Relaxed crystal structures

CsPt2Ge (P63/mmc), relaxed in r2SCAN:
{"group": "P6_3/mmc", "cell": {"a": 4.392, "c": 13.059}, "sites": [["Cs", "2c", "1/3", "2/3", 0.25], ["Ge", "2a", 0, 0, 0], ["Pt", "4f", "1/3", "2/3", 0.5294]]}

CsRh4Ge2As (P4/nmm), relaxed in r2SCAN:
{"group": "P4/nmm", "origin": 2, "cell": {"a": 5.777, "c": 10.125}, "sites": [["Cs", "2a", 0.75, 0.25, 0], ["Ge", "2b", 0.75, 0.25, 0.5], ["As", "2c", 0.25, 0.25, 0.2376], ["Ge", "2c", 0.25, 0.25, 0.7639], ["Rh", "8j", 0.0002, 0.0002, 0.3587]]}

CsRh4Ge2As (P4/nmm), relaxed in PBEsol:
{"group": "P4/nmm", "origin": 2, "cell": {"a": 5.717, "c": 9.977}, "sites": [["Cs", "2a", 0.75, 0.25, 0], ["Ge", "2b", 0.75, 0.25, 0.5], ["As", "2c", 0.25, 0.25, 0.2304], ["Ge", "2c", 0.25, 0.25, 0.7719], ["Rh", "8j", 0.0002, 0.0002, 0.3562]]}

CsRuRh3GeAs2 (Cmmm), relaxed in r2SCAN:
{"group": "Cmmm", "cell": {"a": 8.175, "b": 8.106, "c": 10.13}, "sites": [["Cs", "4g", 0.2532, 0, 0], ["Ge", "4h", 0.2496, 0, 0.5], ["As", "8n", 0, 0.2449, 0.234], ["Ru", "4k", 0, 0, 0.359], ["Rh", "4l", 0, 0.5, 0.3563], ["Rh", "8m", 0.25, 0.25, 0.3567]]}

CsMg2Rh8Ge2As3 (P4/mmm), relaxed in r2SCAN:
{"group": "P4/mmm", "cell": {"a": 4.11, "c": 16.535}, "sites": [["Cs", "1a", 0, 0, 0], ["As", "2h", 0.5, 0.5, 0.1388], ["Rh", "4i", 0, 0.5, 0.2202], ["Ge", "2g", 0, 0, 0.3172], ["Mg", "2h", 0.5, 0.5, 0.3176], ["Rh", "4i", 0, 0.5, 0.4134], ["As", "1d", 0.5, 0.5, 0.5]]}

CsSr3Ni8Ge2As6 (P4/mmm), relaxed in r2SCAN:
{"group": "P4/mmm", "cell": {"a": 4.069, "c": 23.419}, "sites": [["Cs", "1a", 0, 0, 0], ["As", "2h", 0.5, 0.5, 0.1014], ["Ni", "4i", 0, 0.5, 0.1501], ["As", "2g", 0, 0, 0.1983], ["Sr", "2h", 0.5, 0.5, 0.2694], ["As", "2g", 0, 0, 0.3379], ["Ni", "4i", 0, 0.5, 0.3869], ["Ge", "2h", 0.5, 0.5, 0.4368], ["Sr", "1b", 0, 0, 0.5]]}

CsTh5Rh16Ge10As4 (P4/mmm), relaxed in r2SCAN:
{"group": "P4/mmm", "cell": {"a": 4.127, "c": 39.186}, "sites": [["Cs", "1a", 0, 0, 0], ["As", "2h", 0.5, 0.5, 0.0591], ["Rh", "4i", 0, 0.5, 0.0925], ["As", "2g", 0, 0, 0.1281], ["Rh", "4i", 0, 0.5, 0.1664], ["Ge", "2h", 0.5, 0.5, 0.1986], ["Th", "2g", 0, 0, 0.2314], ["Ge", "2h", 0.5, 0.5, 0.2645], ["Rh", "4i", 0, 0.5, 0.2984], ["Ge", "2g", 0, 0, 0.3332], ["Th", "2h", 0.5, 0.5, 0.3658], ["Ge", "2g", 0, 0, 0.3984], ["Rh", "4i", 0, 0.5, 0.4329], ["Ge", "2h", 0.5, 0.5, 0.4674], ["Th", "1b", 0, 0, 0.5]]}

CsRh3PtGe3 (Cmmm), relaxed in r2SCAN:
{"group": "Cmmm", "cell": {"a": 8.156, "b": 8.186, "c": 10.254}, "sites": [["Cs", "4g", 0.2461, 0, 0], ["Ge", "4h", 0.2542, 0, 0.5], ["Ge", "8n", 0, 0.257, 0.2346], ["Pt", "4k", 0, 0, 0.3569], ["Rh", "4l", 0, 0.5, 0.3607], ["Rh", "8m", 0.25, 0.25, 0.3594]]}

CsRh3PtGe3 (Cmme), relaxed in r2SCAN:
{"group": "Cmme", "cell": {"a": 8.166, "b": 8.175, "c": 10.254}, "sites": [["Cs", "4e", 0.25, 0.25, 0], ["Ge", "4f", 0.25, 0.25, 0.5], ["Ge", "8m", 0, 0.5085, 0.2347], ["Pt", "4g", 0, 0.25, 0.3542], ["Rh", "4g", 0, 0.25, 0.6358], ["Rh", "8l", 0.25, 0, 0.3593]]}

CsRh4GeSiAs (P4/nmm), relaxed in r2SCAN:
{"group": "P4/nmm", "origin": 2, "cell": {"a": 5.688, "c": 10.175}, "sites": [["Cs", "2a", 0.75, 0.25, 0], ["Si", "2b", 0.75, 0.25, 0.5], ["As", "2c", 0.25, 0.25, 0.2376], ["Ge", "2c", 0.25, 0.25, 0.7646], ["Rh", "8j", 0.0001, 0.0001, 0.3635]]}

CsSr3Pd8Ge2As6 (P4/mmm), relaxed in PBEsol:
{"group": "P4/mmm", "cell": {"a": 4.33, "c": 22.216}, "sites": [["Cs", "1a", 0, 0, 0], ["As", "2h", 0.5, 0.5, 0.096], ["Pd", "4i", 0, 0.5, 0.1515], ["As", "2g", 0, 0, 0.2082], ["Sr", "2h", 0.5, 0.5, 0.2689], ["As", "2g", 0, 0, 0.3263], ["Pd", "4i", 0, 0.5, 0.3845], ["Ge", "2h", 0.5, 0.5, 0.4413], ["Sr", "1b", 0, 0, 0.5]]}

CsRh4GeSiAs (P4/nmm), relaxed in r2SCAN:
{"group": "P4/nmm", "origin": 2, "cell": {"a": 4.015, "c": 20.464}, "sites": [["Rh", "2a", 0.75, 0.25, 0], ["As", "2c", 0.25, 0.25, 0.0664], ["Cs", "2c", 0.25, 0.25, 0.8174], ["Ge", "2c", 0.25, 0.25, 0.3027], ["Rh", "4f", 0.75, 0.25, 0.3662], ["Si", "2c", 0.25, 0.25, 0.5672], ["Rh", "2b", 0.75, 0.25, 0.5]]}

CsRh4GeSiAs (P4/mmm), relaxed in r2SCAN:
{"group": "P4/mmm", "cell": {"a": 4.023, "c": 20.347}, "sites": [["Cs", "1a", 0, 0, 0], ["As", "2h", 0.5, 0.5, 0.1161], ["Rh", "4i", 0, 0.5, 0.1798], ["Si", "2g", 0, 0, 0.2497], ["Rh", "4i", 0, 0.5, 0.3163], ["Ge", "2h", 0.5, 0.5, 0.3797], ["Cs", "1b", 0, 0, 0.5]]}

CsBa3Ni8Ge2As6 (P4/mmm), relaxed in r2SCAN:
{"group": "P4/mmm", "cell": {"a": 4.094, "c": 24.901}, "sites": [["Cs", "1a", 0, 0, 0], ["As", "2h", 0.5, 0.5, 0.0954], ["Ni", "4i", 0, 0.5, 0.1399], ["As", "2g", 0, 0, 0.1846], ["Ba", "2h", 0.5, 0.5, 0.2608], ["As", "2g", 0, 0, 0.3361], ["Ni", "4i", 0, 0.5, 0.3806], ["Ge", "2h", 0.5, 0.5, 0.4255], ["Ba", "1b", 0, 0, 0.5]]}

CsRh4GeSiAs (Pmmm), relaxed in r2SCAN:
{"group": "Pmmm", "cell": {"a": 5.667, "b": 5.671, "c": 30.88}, "sites": [["Cs", "1e", 0, 0.5, 0], ["Cs", "1b", 0.5, 0, 0], ["Ge", "2q", 0, 0, 0.0781], ["As", "2t", 0.5, 0.5, 0.0798], ["Rh", "8A", 0.2505, 0.2498, 0.1226], ["Ge", "2r", 0, 0.5, 0.1672], ["As", "2s", 0.5, 0, 0.1656], ["Cs", "2q", 0, 0, 0.2443], ["Cs", "2t", 0.5, 0.5, 0.2441], ["As", "2r", 0, 0.5, 0.3245], ["Ge", "2s", 0.5, 0, 0.3239], ["Rh", "8A", 0.2497, 0.2503, 0.3664], ["Si", "2q", 0, 0, 0.4112], ["Si", "2t", 0.5, 0.5, 0.4112], ["Rh", "8A", 0.2499, 0.2501, 0.4557], ["Si", "1g", 0, 0.5, 0.5], ["Si", "1d", 0.5, 0, 0.5]]}

CsRh4GeSiAs (Pmmm), relaxed in PBEsol:
{"group": "Pmmm", "cell": {"a": 5.63, "b": 5.634, "c": 30.302}, "sites": [["Cs", "1e", 0, 0.5, 0], ["Cs", "1b", 0.5, 0, 0], ["Ge", "2q", 0, 0, 0.076], ["As", "2t", 0.5, 0.5, 0.078], ["Rh", "8A", 0.2503, 0.2498, 0.1218], ["Ge", "2r", 0, 0.5, 0.1677], ["As", "2s", 0.5, 0, 0.1658], ["Cs", "2q", 0, 0, 0.2429], ["Cs", "2t", 0.5, 0.5, 0.2426], ["As", "2r", 0, 0.5, 0.321], ["Ge", "2s", 0.5, 0, 0.3201], ["Rh", "8A", 0.2497, 0.2503, 0.364], ["Si", "2q", 0, 0, 0.4096], ["Si", "2t", 0.5, 0.5, 0.4096], ["Rh", "8A", 0.2499, 0.2501, 0.4549], ["Si", "1g", 0, 0.5, 0.5], ["Si", "1d", 0.5, 0, 0.5]]}
